Relaxed crystal structures

Rb4Cu5O10 (Fmmm), relaxed in r2SCAN:
{"group": "Fmmm", "cell": {"a": 7.929, "b": 12.128, "c": 13.532}, "sites": [["Rb", "16j", 0.25, 0.25, 0.1252], ["Cu", "4a", 0, 0, 0], ["Cu", "8i", 0, 0, 0.2002], ["Cu", "8i", 0, 0, 0.4001], ["O", "8h", 0, 0.3996, 0], ["O", "16m", 0, 0.098, 0.0996], ["O", "16m", 0, 0.0996, 0.2995]]}

Rb4Cu5O10 (C2/m), relaxed in r2SCAN:
{"group": "C2/m", "cell": {"a": 13.481, "b": 12.064, "c": 4.18, "beta": 111.33}, "sites": [["Rb", "8j", 0.126, 0.2542, 0.5065], ["Cu", "2a", 0, 0, 0], ["Cu", "4i", 0.1927, 0, 0.936], ["Cu", "4i", 0.3952, 0, 0.9558], ["O", "4g", 0, 0.4005, 0], ["O", "8j", 0.095, 0.0994, 0.9601], ["O", "8j", 0.2906, 0.0998, 0.9134]]}

Cs3Cu4O8 (P-1), relaxed in r2SCAN:
{"group": "P-1", "cell": {"a": 10.802, "b": 7.254, "c": 4.49, "alpha": 78.83, "beta": 112.08, "gamma": 120.37}, "sites": [["Cs", "1g", 0, 0.5, 0.5], ["Cs", "2i", 0.3337, 0.4922, 0.5122], ["Cu", "2i", 0.1307, -0.0013, 0.0389], ["Cu", "2i", 0.3809, -0.0013, 0.0393], ["O", "2i", 0.0654, 0.1911, 0], ["O", "2i", 0.5644, 0.1908, 0.0002], ["O", "2i", 0.3266, 0.1895, 0.0775], ["O", "2i", 0.1958, 0.8065, 0.0718]]}

Rb3Cu4O8 (P-1), relaxed in r2SCAN:
{"group": "P-1", "cell": {"a": 10.699, "b": 7.099, "c": 4.188, "alpha": 78.13, "beta": 112.92, "gamma": 121.27}, "sites": [["Rb", "1g", 0, 0.5, 0.5], ["Rb", "2i", 0.3342, 0.4922, 0.5115], ["Cu", "2i", 0.1315, -0.0011, 0.0451], ["Cu", "2i", 0.3817, -0.001, 0.0454], ["O", "2i", 0.0685, 0.1982, -0.0021], ["O", "2i", 0.5683, 0.1974, 0.0033], ["O", "2i", 0.3317, 0.197, 0.0904], ["O", "2i", 0.1939, 0.7996, 0.083]]}
